Relaxed structures: AlP0.875Sb0.125/AlP0.75Sb0.25 on AlP0.8125Sb0.1875(001)

Each layer is strained to the substrate's lattice, and an alloy is one quasirandom cell.

Bulk AlP0.875Sb0.125, strained in its (001) plane (AlP0.875Sb0.125), relaxed in r2SCAN+rVV10:
{"group": "C2", "cell": {"a": 11.19, "b": 11.19, "c": 10.995, "beta": 90.0}, "sites": [["Al", "2a", 0, 0.0016, 0], ["Al", "2a", 0, 0.4802, 0], ["Al", "2b", 0, 0.0025, 0.5], ["Al", "2b", 0, 0.5002, 0.5], ["Al", "4c", 0.0009, 0.2479, 0.7465], ["Al", "4c", 0.0091, 0.7588, 0.739], ["Al", "4c", 0.241, 0.9931, 0.736], ["Al", "4c", 0.2415, 0.2583, 0.0111], ["Al", "4c", 0.2487, 0.2488, 0.5027], ["Al", "4c", 0.2493, 0.0006, 0.2509], ["P", "4c", 0.1221, 0.125, 0.1287], ["P", "4c", 0.1221, 0.1252, 0.6212], ["P", "4c", 0.1246, 0.3721, 0.3789], ["P", "4c", 0.125, 0.8787, 0.8715], ["P", "4c", 0.1251, 0.8779, 0.3784], ["P", "4c", 0.1262, 0.3709, 0.8705], ["P", "4c", 0.1281, 0.6249, 0.6213], ["Sb", "4c", 0.1269, 0.6255, 0.1277]]}

Bulk AlP0.75Sb0.25, strained in its (001) plane (16 Al, 12 P and 4 Sb atoms), relaxed in r2SCAN+rVV10:
32
Lattice="7.9125 0 0 0 7.9125 0 0 0 11.3254" pbc="T T T"
Al 0.152 3.94 0.594
Al 3.792 3.958 0.625
Al 0.034 0.023 0.713
Al 3.923 0.001 0.741
P 1.959 0.023 2.085
P 5.959 0.038 2.079
P 1.952 3.928 2.089
Sb 5.947 3.938 2.086
Al 1.866 5.936 3.35
Al 1.966 1.966 3.469
Al 6.099 6.087 3.529
Al 5.939 1.849 3.643
P 0.067 1.956 4.911
P 3.883 1.95 4.903
Sb 3.914 5.946 4.92
P 0.098 5.957 4.915
Al 0.167 0.005 6.28
Al 0.141 3.95 6.255
Al 3.786 0.141 6.407
Al 3.807 3.802 6.378
P 1.941 0.021 7.834
Sb 5.961 0.018 7.813
P 1.943 3.932 7.825
Sb 5.959 3.935 7.815
Al 1.952 1.958 9.201
Al 1.974 5.953 9.174
Al 5.947 1.977 9.486
Al 5.927 5.934 9.453
P 0.077 1.952 10.658
P 3.873 1.953 10.66
P 0.073 5.962 10.655
P 3.873 5.962 10.659

A superlattice of the two layers (48 Al, 39 P and 9 Sb atoms), relaxed in r2SCAN:
96
Lattice="7.9125 0 0 0 7.9125 0 0 0 33.4808" pbc="T T T"
Al 0.133 3.952 0.524
Al 3.803 3.794 0.642
Al 0.044 0.011 0.708
Al 3.93 0.12 0.827
P 1.957 0.021 2.139
P 5.965 0.026 2.085
P 1.941 3.932 2.077
Sb 5.954 3.943 2.055
Al 1.979 5.93 3.443
Al 1.958 1.982 3.471
Al 5.934 6.068 3.539
Al 5.954 1.856 3.569
P 0.022 1.962 4.84
P 3.937 1.963 4.843
P 0.021 5.95 4.837
P 3.936 5.952 4.841
Al 0 3.936 6.149
Al 0.019 0.019 6.17
Al 3.939 0.001 6.199
Al 3.961 3.957 6.178
P 1.958 0.025 7.506
P 5.957 0.024 7.511
P 1.959 3.931 7.507
P 5.959 3.931 7.508
Al 6.077 5.93 8.799
Al 1.854 5.952 8.773
Al 1.969 1.956 8.886
Al 5.945 1.981 8.911
P 3.937 1.945 10.249
P 0.019 1.962 10.257
Sb 3.95 5.948 10.268
P 0.027 5.959 10.26
Al 0.13 3.956 11.564
Al 0.001 0.014 11.66
Al 3.801 3.8 11.686
Al 3.966 0.134 11.782
P 1.955 0.025 13.04
P 5.963 0.032 13.092
P 1.936 3.935 13.113
Sb 5.953 3.946 13.103
Al 1.953 1.935 14.44
Al 1.976 5.983 14.41
Al 5.952 1.847 14.596
Al 5.931 6.085 14.563
P 0.047 1.921 15.839
P 3.907 1.924 15.838
P 0.044 5.999 15.833
P 3.906 5.999 15.836
Al 0.114 3.944 17.066
Al 3.829 3.962 17.096
Al 0.03 0.024 17.247
Al 3.928 0.005 17.273
P 1.952 3.93 18.534
P 1.96 0.025 18.604
P 5.959 0.04 18.611
Sb 5.947 3.942 18.605
Al 1.869 5.923 19.842
Al 1.966 1.984 19.96
Al 6.101 6.088 20.048
Al 5.939 1.853 20.159
P 0.074 1.962 21.415
P 3.876 1.955 21.407
Sb 3.91 5.942 21.425
P 0.107 5.954 21.417
Al 0.169 0.006 22.78
Al 0.142 3.952 22.761
Al 3.781 0.14 22.906
Al 3.805 3.802 22.885
P 1.94 0.022 24.337
Sb 5.959 0.019 24.318
P 1.942 3.933 24.328
Sb 5.959 3.936 24.318
Al 1.953 1.961 25.702
Al 1.973 5.953 25.676
Al 5.949 1.982 25.99
Al 5.926 5.93 25.959
P 0.082 1.959 27.161
P 3.871 1.959 27.163
P 0.076 5.954 27.158
P 3.868 5.954 27.162
Al 0.163 3.938 28.438
Al 0.032 0.022 28.527
Al 3.778 3.956 28.468
Al 3.921 0.001 28.556
P 1.955 0.021 29.895
P 5.957 0.037 29.883
Sb 5.946 3.937 29.908
P 1.95 3.925 29.965
Al 1.858 5.968 31.199
Al 1.966 1.926 31.321
Al 6.097 6.092 31.334
Al 5.938 1.839 31.45
P 0.045 1.919 32.742
P 3.906 1.893 32.736
P 0.07 5.996 32.747
Sb 3.929 5.976 32.741
